Relaxed structures from a DFT study of an adlayer of CH3 on Si-terminated Mo5Si3(110)

They can include metastable forms and reference structures, such as a clean host or a free molecule. Learned potentials proposed many of the starting structures, and made any amorphous part.

A slab (C14H42Mo30Si24), relaxed in rev-vdW-DF2 with the first 21 atoms held:
110
Lattice="10.0396 0 0 -0.743 10.012 0 0 0 22.5" pbc="T T F"
Si 9.141 0.834 6
Si 7.344 2.503 6
Si 5.547 4.172 6
Si 3.75 5.84 6
Si 1.953 7.509 6
Si 0.156 9.178 6
Mo 6.842 0.161 7.01
Mo 1.4 1.508 7.01
Mo 3.248 3.498 7.01
Mo 7.846 4.845 7.01
Mo -0.346 6.835 7.01
Mo 4.251 8.183 7.01
Si 4.121 0.834 7.129
Si 0.527 4.172 7.129
Si 6.973 7.509 7.129
Mo 8.93 2.409 8.058
Mo 5.758 2.597 8.058
Mo 5.335 5.746 8.058
Mo 2.164 5.935 8.058
Mo 1.741 9.083 8.058
Mo 8.61 9.272 8.058
Si 0.779 0.833 9.335
Mo 6.059 8.33 9.337
Mo 4.984 0.006 9.445
Si 7.447 0.828 9.371
Mo 1.425 3.363 9.359
Si 7.198 4.11 9.389
Si 3.875 4.189 9.377
Mo -0.349 5.027 9.355
Mo 7.874 6.697 9.437
Si 0.322 7.507 9.431
Si 3.597 7.485 9.359
Mo 3.266 1.693 9.502
Mo 8.901 2.409 10.683
Mo 8.635 9.266 10.723
Mo 5.329 5.673 10.763
Mo 1.755 9.158 10.793
Mo 2.25 5.956 10.932
Mo 5.804 2.482 11.026
Mo 1.395 1.608 11.643
Si 0.493 4.219 11.577
Mo 7.86 4.885 11.63
Si 6.925 7.478 11.642
Mo 6.872 0.004 11.651
Mo 4.324 8.093 11.67
Mo 3.185 3.514 11.78
Mo -0.241 6.837 11.893
Si 4.133 0.756 11.982
Si 5.649 4.155 12.886
Si 1.911 7.69 12.852
Si 0.023 9.438 12.889
H 8.544 3.588 13.205
Si 3.755 5.777 13.158
H 7.413 9.355 13.175
C 7.776 6.839 13.252
H 9.331 2.071 13.507
H 8.787 7.283 13.516
H 4.982 8.36 13.505
Si 6.876 1.748 13.639
H 1.314 1.879 13.601
C 2.013 2.797 13.586
H 7.709 5.816 13.666
C 3.976 0.62 13.873
C 8.492 2.693 13.855
C 6.84 9.954 13.934
H 1.369 3.57 14.015
C 0.128 5.766 13.957
C 4.696 7.357 13.954
H 7.214 7.442 13.984
H 2.95 0.339 14.123
H 9.495 4.914 14.084
H 1.139 5.4 14.087
H 4.19 1.58 14.334
H 5.655 6.96 14.267
H 3.919 9.893 14.299
H 2.724 2.492 14.357
H 8.419 0.285 14.557
H 6.194 9.318 14.55
C 6.204 4.539 14.736
C 1.988 7.797 14.75
H -0.097 6.441 14.79
H 8.698 3.043 14.872
H 7.246 4.264 14.919
H 4.142 7.631 14.851
H 3.703 4.032 15.022
C 3.362 5.069 14.975
H 6.118 5.601 14.969
H 0.957 7.908 15.08
H 2.558 8.666 15.064
H 2.309 5.054 15.27
H 2.366 6.925 15.276
C 6.156 1.732 15.465
H 5.595 4.026 15.476
H 5.22 2.256 15.672
H 3.921 5.645 15.728
Si -0.107 9.83 15.651
H 6.015 0.696 15.8
H 0.313 2.314 16.012
H 7.9 8.33 15.982
H 8.768 1.492 16.114
H 6.926 2.191 16.103
H 3.017 0.531 16.327
C 9.836 1.393 16.315
C 8.89 8.444 16.448
H 9.378 7.459 16.456
C 1.458 9.945 16.757
H 1.86 8.965 17.039
H -0.096 1.293 17.408
H 8.728 8.739 17.499
H 1.878 0.441 17.68

A slab (C14H42Mo30Si24), relaxed in rev-vdW-DF2 with the first 21 atoms held:
110
Lattice="10.0396 0 0 -0.743 10.012 0 0 0 22.5" pbc="T T F"
Si 9.141 0.834 6
Si 7.344 2.503 6
Si 5.547 4.172 6
Si 3.75 5.84 6
Si 1.953 7.509 6
Si 0.156 9.178 6
Mo 6.842 0.161 7.01
Mo 1.4 1.508 7.01
Mo 3.248 3.498 7.01
Mo 7.846 4.845 7.01
Mo -0.346 6.835 7.01
Mo 4.251 8.183 7.01
Si 4.121 0.834 7.129
Si 0.527 4.172 7.129
Si 6.973 7.509 7.129
Mo 8.93 2.409 8.058
Mo 5.758 2.597 8.058
Mo 5.335 5.746 8.058
Mo 2.164 5.935 8.058
Mo 1.741 9.083 8.058
Mo 8.61 9.272 8.058
Mo 3.224 1.702 9.322
Si 0.278 7.528 9.338
Si 0.783 0.834 9.39
Si 7.433 0.842 9.382
Si 7.196 4.132 9.402
Si 3.89 4.177 9.384
Mo 9.663 4.995 9.44
Mo 7.852 6.663 9.391
Si 3.585 7.468 9.352
Mo 4.244 10.007 9.351
Mo 1.404 3.364 9.513
Mo 6.069 8.316 9.467
Mo 8.983 2.401 10.711
Mo 8.574 9.252 10.739
Mo 5.339 5.723 10.769
Mo 1.684 9.067 10.785
Mo 5.821 2.575 10.912
Mo 2.142 5.911 10.862
Si 4.016 0.883 11.502
Mo 7.946 4.926 11.741
Mo -0.319 6.809 11.685
Mo 4.156 8.229 11.656
Mo 6.845 0.276 11.793
Mo 3.27 3.49 11.753
Si 6.944 7.541 11.777
Mo 1.404 1.288 11.862
Si 0.562 4.115 11.95
Si 9.104 0.892 12.86
Si 1.965 7.62 12.889
Si -0.055 8.998 12.965
H 8.807 3.309 13.212
Si 5.294 3.877 13.184
Si 3.149 5.515 13.309
H 5.612 6.18 13.255
H 5.832 0.364 13.411
H 2.928 2.576 13.405
H 4.65 7.662 13.369
C 4.328 9.522 13.398
C 8.61 6.01 13.525
H 9.296 6.921 13.518
H 4.16 0.061 13.635
Si 6.787 2.035 13.604
H 7.403 4.359 13.625
C 4.663 6.579 13.618
C 6.893 8.265 13.573
H 6.55 9.31 13.667
C 0.709 3.787 13.848
H 7.931 8.361 13.828
C 3.942 2.764 13.903
C 7.958 3.435 13.889
H 4.317 1.757 13.991
C 1.907 1.02 14.086
H 0.225 2.854 14.116
H 1.744 3.671 14.113
H 7.76 6.429 14.067
H 2.953 0.776 14.215
H 9.132 5.371 14.232
H 4.63 9.056 14.348
H 6.391 7.715 14.375
H 0.316 4.569 14.498
H 1.412 0.263 14.67
H 1.722 1.937 14.651
H 4.779 6.738 14.701
C 9.083 0.948 14.829
C 2.334 8.081 14.759
H 3.677 3.118 14.902
H 8.325 3.677 14.894
H 2.189 9.148 14.919
C 5.739 4.562 14.995
H 3.367 7.861 15.014
C -0.372 8.477 14.952
H 6.469 5.376 15.075
H -0.101 7.424 15.067
H 8.41 0.188 15.23
H 8.756 1.909 15.221
C 2.593 5.332 15.207
H 0.018 0.79 15.28
H 8.64 8.572 15.302
C 6.275 1.438 15.411
H 1.562 5.653 15.379
H 4.818 4.88 15.485
H 1.714 7.551 15.472
H 6.462 0.365 15.56
H 6.115 3.722 15.584
H 2.662 4.319 15.62
H 5.225 1.614 15.673
H 0.237 9.03 15.673
H 3.24 5.976 15.815
H 6.895 1.968 16.148

A slab (C14H42Mo30Si24), relaxed in rev-vdW-DF2 with the first 21 atoms held:
110
Lattice="10.0396 0 0 -0.743 10.012 0 0 0 22.5" pbc="T T F"
Si 9.141 0.834 6
Si 7.344 2.503 6
Si 5.547 4.172 6
Si 3.75 5.84 6
Si 1.953 7.509 6
Si 0.156 9.178 6
Mo 6.842 0.161 7.01
Mo 1.4 1.508 7.01
Mo 3.248 3.498 7.01
Mo 7.846 4.845 7.01
Mo -0.346 6.835 7.01
Mo 4.251 8.183 7.01
Si 4.121 0.834 7.129
Si 0.527 4.172 7.129
Si 6.973 7.509 7.129
Mo 8.93 2.409 8.058
Mo 5.758 2.597 8.058
Mo 5.335 5.746 8.058
Mo 2.164 5.935 8.058
Mo 1.741 9.083 8.058
Mo 8.61 9.272 8.058
Si 0.742 0.791 9.414
Si 7.516 0.843 9.371
Mo 3.22 1.637 9.389
Mo 1.398 3.309 9.399
Si 7.218 4.147 9.374
Si 3.835 4.154 9.403
Mo -0.362 5.009 9.369
Si 0.289 7.523 9.38
Si 3.572 7.501 9.396
Mo 4.277 10 9.379
Mo 7.851 6.686 9.486
Mo 6.107 8.356 9.483
Mo 5.341 5.807 10.645
Mo 5.723 2.573 10.743
Mo 8.91 2.427 10.819
Mo 2.152 5.841 10.773
Mo 1.727 9.058 10.77
Mo 8.587 9.221 10.881
Si 4.071 0.857 11.643
Si 0.527 4.088 11.634
Mo 4.379 8.399 11.641
Mo -0.411 6.722 11.687
Mo 6.868 0.218 11.758
Mo 1.465 1.487 11.778
Mo 7.869 4.774 11.778
Mo 3.203 3.565 11.907
Si 6.951 7.441 12.063
Si 5.485 4.299 12.59
H 2.262 6.391 12.692
Si 9.205 0.931 12.888
Si 7.169 2.527 12.902
C 2.78 5.451 13.134
Si 0.228 8.819 13.117
C 9.078 5.375 13.618
H 3.66 5.882 13.63
H -0.166 6.218 13.613
H 2.699 8.168 13.587
H 1.923 1.515 13.747
C 5.101 9.667 13.68
C 2.528 2.492 13.757
H 4.414 8.792 13.803
H 2.048 5.193 13.918
C 6.45 7.075 13.938
H 9.671 4.532 14.007
H 5.357 7.114 14.041
H 5.266 0.496 14.083
C 1.869 8.621 14.143
H 6.721 6.04 14.162
H 3.445 2.153 14.267
H 1.953 3.142 14.433
H 8.409 5.706 14.424
H 5.935 9.442 14.357
H 2.214 9.553 14.623
C 9.492 1.544 14.711
H 9.405 2.639 14.723
H 6.893 7.729 14.696
H 8.192 9.019 14.705
C 6.695 2.569 14.777
H 5.628 2.836 14.847
C 9.237 8.705 14.762
H 1.646 7.865 14.992
H 0.463 1.292 15.051
H 9.261 7.648 15.071
H 6.836 1.609 15.289
H 7.266 3.348 15.304
H 8.78 1.131 15.434
H 4.683 5.232 15.543
H -0.306 9.289 15.548
H 1.173 4.669 16.344
H 5.065 8.458 16.266
H -0.255 5.718 16.532
C 4.723 5.079 16.631
H 4.134 4.176 16.863
H 5.771 4.871 16.902
C 0.743 5.49 16.937
Si 1.864 7.014 16.94
C 5.131 8.103 17.305
H 6.191 7.895 17.525
Si 4.078 6.566 17.586
H 0.025 8.565 17.662
H 1.62 9.337 17.865
H 0.611 5.128 17.973
C 1.069 8.39 17.964
H 4.805 8.924 17.963
H 1.068 8.11 19.032
C 4.106 6.149 19.434
H 3.5 5.258 19.659
H 5.14 5.942 19.755
H 3.725 6.982 20.044

A slab (C14H42Mo30Si24), relaxed in rev-vdW-DF2 with the first 21 atoms held:
110
Lattice="10.0396 0 0 -0.743 10.012 0 0 0 22.5" pbc="T T F"
Si 9.141 0.834 6
Si 7.344 2.503 6
Si 5.547 4.172 6
Si 3.75 5.84 6
Si 1.953 7.509 6
Si 0.156 9.178 6
Mo 6.842 0.161 7.01
Mo 1.4 1.508 7.01
Mo 3.248 3.498 7.01
Mo 7.846 4.845 7.01
Mo -0.346 6.835 7.01
Mo 4.251 8.183 7.01
Si 4.121 0.834 7.129
Si 0.527 4.172 7.129
Si 6.973 7.509 7.129
Mo 8.93 2.409 8.058
Mo 5.758 2.597 8.058
Mo 5.335 5.746 8.058
Mo 2.164 5.935 8.058
Mo 1.741 9.083 8.058
Mo 8.61 9.272 8.058
Si 0.775 0.777 9.343
Si 7.212 4.128 9.343
Mo -0.373 5.028 9.349
Si 3.572 7.487 9.334
Mo 6.052 8.352 9.347
Si 7.465 0.818 9.395
Mo 1.39 3.33 9.363
Si 3.834 4.192 9.353
Mo 5.007 0.027 9.529
Mo 3.248 1.682 9.454
Mo 7.862 6.718 9.45
Si 0.277 7.508 9.471
Mo 8.886 2.391 10.728
Mo 5.329 5.699 10.668
Mo 1.716 9.114 10.78
Mo 5.76 2.523 10.865
Mo 2.241 5.92 10.916
Mo 8.715 9.279 10.896
Si 0.452 4.261 11.545
Mo 1.353 1.648 11.627
Mo 7.744 4.745 11.647
Si 6.941 7.634 11.641
Mo 4.295 8.114 11.568
Mo 3.223 3.573 11.753
Mo 6.991 0.18 11.888
Si 3.986 0.841 11.908
Mo -0.282 6.838 12.063
Si 5.474 4.172 12.895
Si 1.927 7.622 12.88
Si 9.234 0.815 12.986
C 7.657 6.628 13.064
H 7.132 5.614 13.208
H 1.2 2.108 13.428
Si 7.008 2.273 13.36
H 8.588 4.52 13.385
Si 3.415 5.537 13.395
C 2.088 2.861 13.48
H 8.727 6.536 13.541
H 5.612 6.825 13.479
H 4.286 8.044 13.502
H 9.438 3.079 13.574
C 4.312 0.707 13.763
C 8.45 3.483 13.762
C 4.601 6.994 13.795
Si -0.437 8.737 13.754
H 5.344 0.977 13.88
H 1.532 3.651 13.985
H 0.579 4.849 14.003
H 7.281 7.03 14.014
C 6.27 9.396 14.028
H 1.765 9.841 13.981
H 6.643 8.384 14.091
H 3.514 9.682 14.08
H 2.721 2.405 14.242
C 0.099 5.8 14.205
H 1.314 0.936 14.507
H 3.73 1.31 14.461
H 5.282 9.374 14.489
C 0.844 9.911 14.534
H 6.899 9.95 14.717
H 8.394 3.693 14.838
C 5.899 4.708 14.783
H 9.253 5.563 14.812
C 2.267 7.737 14.836
C 9.326 1.282 14.943
H 0.736 6.361 14.869
H 4.636 7.205 14.874
H 6.934 4.493 15.035
H 5.77 5.766 14.989
H 0.018 2.08 15.121
H 2.923 8.563 15.12
C 3.04 4.884 15.23
H 8.379 1.634 15.338
C 6.355 2.054 15.26
H 3.36 3.841 15.323
H 2.69 6.848 15.279
H 5.307 2.335 15.379
H 1.328 7.887 15.361
H 5.28 4.174 15.496
H 1.993 4.927 15.547
H 8.367 7.15 15.521
C 8.799 8.156 15.473
H 9.62 0.441 15.565
H 6.436 1.022 15.613
H 1.022 9.691 15.594
H 6.945 2.688 15.934
H 8.028 8.833 15.851
H 3.635 5.465 15.95
H -0.42 8.168 16.209

A slab (C15H45Mo30Si24), relaxed in rev-vdW-DF2 with the first 21 atoms held:
114
Lattice="10.0396 0 0 -0.743 10.012 0 0 0 22.5" pbc="T T F"
Si 9.141 0.834 6
Si 7.344 2.503 6
Si 5.547 4.172 6
Si 3.75 5.84 6
Si 1.953 7.509 6
Si 0.156 9.178 6
Mo 6.842 0.161 7.01
Mo 1.4 1.508 7.01
Mo 3.248 3.498 7.01
Mo 7.846 4.845 7.01
Mo -0.346 6.835 7.01
Mo 4.251 8.183 7.01
Si 4.121 0.834 7.129
Si 0.527 4.172 7.129
Si 6.973 7.509 7.129
Mo 8.93 2.409 8.058
Mo 5.758 2.597 8.058
Mo 5.335 5.746 8.058
Mo 2.164 5.935 8.058
Mo 1.741 9.083 8.058
Mo 8.61 9.272 8.058
Si 7.481 0.856 9.339
Si 3.886 4.176 9.345
Si 0.303 7.523 9.345
Si 0.812 0.849 9.416
Mo 1.437 3.318 9.367
Si 7.254 4.183 9.425
Mo 7.887 6.663 9.362
Si 3.667 7.514 9.416
Mo 4.285 9.992 9.365
Mo 3.253 1.634 9.464
Mo -0.344 4.976 9.451
Mo 6.105 8.316 9.457
Mo 5.806 2.631 10.718
Mo 2.209 5.983 10.701
Mo 8.655 9.322 10.692
Mo 8.835 2.413 10.847
Mo 5.244 5.722 10.824
Mo 1.65 9.104 10.84
Mo 6.891 0.228 11.642
Si 0.599 4.057 11.629
Si 7.013 7.31 11.635
Si 4.231 0.72 11.653
Mo 3.301 3.563 11.676
Mo -0.314 6.945 11.659
Mo 1.281 1.455 11.992
Mo 7.747 4.766 12.024
Mo 4.147 8.128 11.977
Si 9.103 0.822 12.924
Si 5.529 4.081 12.909
Si 1.927 7.462 12.886
C -0.157 5.032 13.049
C 6.274 8.311 13.042
C 3.418 1.623 13.103
H 6.883 9.3 13.07
H 2.29 3.991 13.215
H 0.192 6.104 13.236
H 8.675 7.367 13.204
H 3.631 2.701 13.352
Si 4.154 6.05 13.418
Si 0.473 9.396 13.441
H 2.381 1.346 13.495
H 8.834 4.889 13.506
H 5.193 8.393 13.473
H 5.492 1.786 13.621
Si 7.815 2.798 13.576
H 6.654 0.488 13.668
C 2.819 4.748 13.88
C 9.229 8.066 13.905
H 3.908 1.236 14.009
C 6.459 1.519 14.007
H 0.195 3.179 13.992
H 0.314 4.689 13.982
H 6.585 6.403 14.005
H 6.651 7.983 14.021
H 2.848 9.643 13.957
C 0.871 2.351 14.072
H 1.903 5.253 14.126
C 7.344 5.656 14.132
C 3.719 9.032 14.094
H 8.334 8.534 14.284
H 4.503 9.675 14.517
H 1.775 2.709 14.584
H 8.206 6.141 14.607
H -0.447 7.456 14.731
H 0.396 1.69 14.784
H 3.092 4.191 14.778
C 1.66 7.052 14.845
C 8.734 0.381 14.887
C 5.213 3.643 14.861
H 6.97 4.972 14.881
H 3.464 8.33 14.876
H 4.539 2.792 15
H 0.904 6.278 15.038
H 7.215 9.624 15
H 6.363 1.361 15.092
C 4.78 6.527 15.307
H 2.577 6.692 15.294
H 9.62 0.026 15.408
C 8.468 3.325 15.42
H 6.137 3.382 15.368
H 4.793 4.459 15.432
H 5.01 7.59 15.426
H 1.36 7.903 15.437
C 1.029 9.864 15.355
H 8.372 1.224 15.461
H 8.816 4.361 15.48
H 1.702 0.914 15.595
H 5.669 6.003 15.648
H 2.046 9.574 15.622
H 9.288 2.719 15.807
H 3.999 6.287 16.047
H 0.359 9.341 16.058
H 7.651 3.233 16.154

A slab (C15H45Mo30Si24), relaxed in rev-vdW-DF2 with the first 21 atoms held:
114
Lattice="10.0396 0 0 -0.743 10.012 0 0 0 22.5" pbc="T T F"
Si 9.141 0.834 6
Si 7.344 2.503 6
Si 5.547 4.172 6
Si 3.75 5.84 6
Si 1.953 7.509 6
Si 0.156 9.178 6
Mo 6.842 0.161 7.01
Mo 1.4 1.508 7.01
Mo 3.248 3.498 7.01
Mo 7.846 4.845 7.01
Mo -0.346 6.835 7.01
Mo 4.251 8.183 7.01
Si 4.121 0.834 7.129
Si 0.527 4.172 7.129
Si 6.973 7.509 7.129
Mo 8.93 2.409 8.058
Mo 5.758 2.597 8.058
Mo 5.335 5.746 8.058
Mo 2.164 5.935 8.058
Mo 1.741 9.083 8.058
Mo 8.61 9.272 8.058
Si 7.484 0.847 9.35
Si 3.891 4.184 9.35
Si 0.297 7.522 9.35
Si 0.809 0.842 9.418
Mo 3.248 1.635 9.45
Mo 1.436 3.318 9.365
Si 7.255 4.179 9.419
Mo -0.345 4.973 9.449
Mo 7.881 6.655 9.365
Si 3.661 7.516 9.419
Mo 6.1 8.31 9.45
Mo 4.287 9.992 9.365
Mo 5.801 2.642 10.707
Mo 2.206 5.979 10.707
Mo 8.652 9.317 10.707
Mo 8.839 2.409 10.847
Mo 5.245 5.746 10.847
Mo 1.651 9.084 10.848
Si 4.19 0.725 11.63
Si 0.593 4.061 11.63
Si 7.04 7.398 11.629
Mo 6.884 0.233 11.67
Mo 3.289 3.571 11.67
Mo -0.304 6.909 11.67
Mo 1.274 1.438 11.996
Mo 7.72 4.775 11.997
Mo 4.126 8.113 11.998
Si 9.1 0.75 12.912
Si 5.506 4.088 12.912
Si 1.912 7.425 12.912
C 3.415 1.648 13.082
C -0.179 4.985 13.082
C 6.268 8.32 13.083
H 5.876 0.631 13.219
H 2.273 3.98 13.213
H 8.722 7.314 13.215
H 3.677 2.722 13.317
H 0.091 6.059 13.314
H 6.531 9.395 13.317
Si 7.714 2.704 13.439
Si 4.117 6.04 13.441
Si 0.524 9.378 13.44
H 2.376 1.411 13.499
H 8.822 4.755 13.502
H 5.229 8.085 13.501
C 6.394 1.393 13.885
C 2.801 4.727 13.889
C 9.247 8.065 13.888
H 3.909 1.27 13.989
H 0.099 3.075 13.97
H 0.316 4.606 13.989
H 6.541 6.409 13.97
H 6.763 7.941 13.989
H 2.953 9.752 13.97
H 5.474 1.892 14.132
C 0.85 2.32 14.078
C 7.296 5.657 14.079
C 3.702 8.996 14.079
H 1.885 5.223 14.155
H 8.33 8.562 14.15
H 1.723 2.777 14.563
H 8.167 6.119 14.564
H 4.576 9.45 14.565
H 6.676 0.844 14.786
H 0.452 1.639 14.816
H 3.092 4.164 14.777
H 6.9 4.976 14.819
H -0.504 7.506 14.779
H 3.302 8.315 14.816
C 8.797 0.333 14.881
C 5.207 3.67 14.882
C 1.611 7.009 14.882
H 7.3 9.565 15.049
H 4.456 2.887 15.052
H 0.86 6.226 15.052
C 8.309 3.187 15.34
C 4.709 6.522 15.341
C 1.117 9.862 15.339
H 6.118 3.323 15.357
H 2.522 6.664 15.36
H 8.963 9.998 15.36
H 1.924 0.927 15.515
H 8.463 1.181 15.462
H 8.374 4.264 15.514
H 4.874 4.517 15.464
H 4.763 7.598 15.522
H 1.276 7.856 15.463
H 9.278 2.789 15.634
H 5.683 6.131 15.633
H 2.088 9.466 15.634
H 7.585 2.794 16.072
H 3.989 6.118 16.071
H 0.394 9.467 16.071

A slab (C15H45Mo30Si24), relaxed in rev-vdW-DF2 with the first 21 atoms held:
114
Lattice="10.0396 0 0 -0.743 10.012 0 0 0 22.5" pbc="T T F"
Si 9.141 0.834 6
Si 7.344 2.503 6
Si 5.547 4.172 6
Si 3.75 5.84 6
Si 1.953 7.509 6
Si 0.156 9.178 6
Mo 6.842 0.161 7.01
Mo 1.4 1.508 7.01
Mo 3.248 3.498 7.01
Mo 7.846 4.845 7.01
Mo -0.346 6.835 7.01
Mo 4.251 8.183 7.01
Si 4.121 0.834 7.129
Si 0.527 4.172 7.129
Si 6.973 7.509 7.129
Mo 8.93 2.409 8.058
Mo 5.758 2.597 8.058
Mo 5.335 5.746 8.058
Mo 2.164 5.935 8.058
Mo 1.741 9.083 8.058
Mo 8.61 9.272 8.058
Si 7.196 4.147 9.349
Si 3.604 7.495 9.341
Mo 6.049 8.373 9.311
Si 0.748 0.815 9.351
Si 7.439 0.825 9.44
Mo 3.209 1.688 9.37
Si 3.856 4.16 9.422
Mo 9.653 5.015 9.377
Mo 7.835 6.69 9.418
Si 0.233 7.493 9.434
Mo 4.991 0.046 9.465
Mo 1.397 3.366 9.466
Mo 8.876 2.379 10.739
Mo 5.3 5.72 10.742
Mo 1.703 9.039 10.692
Mo 2.259 5.907 10.829
Mo 5.87 2.567 10.865
Mo 8.697 9.257 10.879
Si 6.845 7.684 11.501
Mo 1.36 1.456 11.649
Si 4.024 0.94 11.657
Si 0.447 4.304 11.667
Mo 7.829 4.776 11.655
Mo 4.208 8.092 11.653
Mo 3.391 3.52 11.977
Mo -0.325 6.831 11.998
Mo 6.945 0.19 12.07
Si 9.183 0.84 12.92
Si 5.613 4.155 12.925
Si 1.941 7.492 12.855
C 1.267 3.394 13.098
H 7.085 5.713 13.082
C 4.036 9.973 13.087
H 0.889 2.345 13.274
C 7.955 6.48 13.263
H 5.202 7.706 13.266
H 3.73 8.9 13.29
H 7.218 7.294 13.395
H 5.809 0.154 13.543
H 2.332 3.517 13.508
Si 3.474 5.599 13.453
H 1.959 9.765 13.504
H 1.561 1.059 13.644
Si 6.921 2.151 13.627
Si -0.363 8.771 13.588
H 9.223 3.165 13.675
H 8.023 4.426 13.754
C 4.749 6.932 13.947
C 1.77 0.025 13.967
H 4.264 0.328 13.989
H 4.622 1.883 13.959
C 3.807 2.574 14.047
H 0.833 3.799 14.025
H 1.277 5.521 14.017
C 0.28 5.924 14.012
C 8.266 3.417 14.096
H 9.654 5.091 14.228
H 5.693 6.493 14.24
H 7.276 8.5 14.165
C 6.579 9.322 14.197
H 8.223 6.269 14.305
H 2.954 2.028 14.473
H 5.676 8.937 14.685
H 4.133 3.262 14.814
H 4.401 7.483 14.823
C 2.222 7.895 14.794
C 9.569 1.263 14.865
C 5.941 4.574 14.875
H 0.221 6.581 14.873
H 7.005 10.005 14.921
H 1.945 0.188 15.041
H 0.216 2.109 14.983
H 6.689 5.364 15.002
H 2.865 8.762 14.967
H 8.378 3.551 15.183
H 1.277 8.102 15.283
H -0.026 0.444 15.412
H 8.665 1.523 15.411
H 6.32 3.736 15.443
H 5.043 4.9 15.389
C 2.896 5.114 15.39
H 2.647 7.083 15.361
H 5.86 0.621 15.533
C 6.247 1.643 15.467
C 9.1 8.365 15.484
H 2.893 4.042 15.606
H 1.901 5.462 15.676
H 8.837 7.316 15.664
H 8.242 8.94 15.833
H 5.453 2.28 15.858
H 3.598 5.581 16.101
H 7.079 1.707 16.189
H -0.116 8.606 16.176

A slab (C15H45Mo30Si24), relaxed in rev-vdW-DF2 with the first 21 atoms held:
114
Lattice="10.0396 0 0 -0.743 10.012 0 0 0 22.5" pbc="T T F"
Si 9.141 0.834 6
Si 7.344 2.503 6
Si 5.547 4.172 6
Si 3.75 5.84 6
Si 1.953 7.509 6
Si 0.156 9.178 6
Mo 6.842 0.161 7.01
Mo 1.4 1.508 7.01
Mo 3.248 3.498 7.01
Mo 7.846 4.845 7.01
Mo -0.346 6.835 7.01
Mo 4.251 8.183 7.01
Si 4.121 0.834 7.129
Si 0.527 4.172 7.129
Si 6.973 7.509 7.129
Mo 8.93 2.409 8.058
Mo 5.758 2.597 8.058
Mo 5.335 5.746 8.058
Mo 2.164 5.935 8.058
Mo 1.741 9.083 8.058
Mo 8.61 9.272 8.058
Si 0.75 0.791 9.319
Mo 3.214 1.699 9.318
Si 3.596 7.486 9.328
Mo 6.062 8.362 9.334
Mo 4.985 0.024 9.445
Si 7.428 0.811 9.44
Mo 1.4 3.365 9.449
Si 7.181 4.154 9.373
Mo 9.653 5.011 9.393
Mo 7.85 6.696 9.437
Si 3.862 4.169 9.451
Si 0.274 7.48 9.458
Mo 8.87 2.365 10.699
Mo 5.307 5.738 10.785
Mo 1.709 9.07 10.754
Mo 5.846 2.545 10.897
Mo 2.299 5.915 10.851
Mo 8.728 9.228 10.872
Si 3.916 0.998 11.557
Mo 1.333 1.517 11.575
Si 6.84 7.657 11.554
Mo 4.245 8.143 11.614
Si 0.493 4.293 11.666
Mo 7.847 4.767 11.69
Mo 6.894 0.115 12.034
Mo -0.267 6.791 12.048
Mo 3.385 3.52 12.057
Si 9.192 0.729 12.872
Si 5.623 4.13 12.933
Si 2.026 7.438 12.912
C 1.242 3.279 13.081
H 7.147 5.732 13.142
H 0.822 2.22 13.229
H 3.574 8.924 13.158
C 4.419 9.722 13.331
C 8.04 6.45 13.358
H 4.421 0.513 13.475
H 9.174 3.042 13.479
H 7.384 7.321 13.508
Si 6.884 2.016 13.638
H 2.287 3.361 13.553
H 7.983 4.323 13.701
Si 3.444 5.44 13.716
Si -0.169 8.683 13.72
H 1.538 0.995 13.829
H 5.702 6.567 13.829
H 2.085 9.875 13.758
C 8.26 3.298 13.991
H 0.747 3.654 13.988
H 1.323 5.356 13.998
C 0.338 5.794 14.02
H 7.798 8.826 14.044
C 6.784 9.209 14.038
H 4.62 1.869 14.053
C 3.777 2.537 14.136
H 4.419 7.711 14.069
C 1.851 0.019 14.191
H 6.145 8.354 14.246
H -0.358 4.99 14.253
C 4.741 6.708 14.305
H 8.292 6.182 14.392
H 4.694 9.484 14.364
H 2.937 1.945 14.511
C 9.483 1.119 14.814
H 4.044 3.207 14.942
C 5.99 4.471 14.876
H 0.336 6.444 14.886
C 2.308 7.808 14.873
H 6.722 9.845 14.915
H 0.124 1.961 14.981
H 6.62 5.354 15.002
H 2.909 8.707 15.023
H 8.481 3.44 15.06
H 1.955 0.128 15.282
H 8.55 1.359 15.316
H 9.891 0.289 15.377
H 6.499 3.667 15.385
H 4.87 6.689 15.399
H 2.814 7.02 15.412
H 1.373 7.953 15.411
C 6.298 1.608 15.53
H 2.249 3.882 15.535
H 5.084 4.641 15.45
C 2.725 4.87 15.536
C 9.253 8.248 15.619
H 6.054 0.556 15.713
H 5.419 2.168 15.856
H 1.98 5.556 15.946
H 9.196 7.178 15.852
H 8.262 8.645 15.863
H 7.107 1.874 16.231
H 3.542 4.827 16.276
H -0.081 8.692 16.34
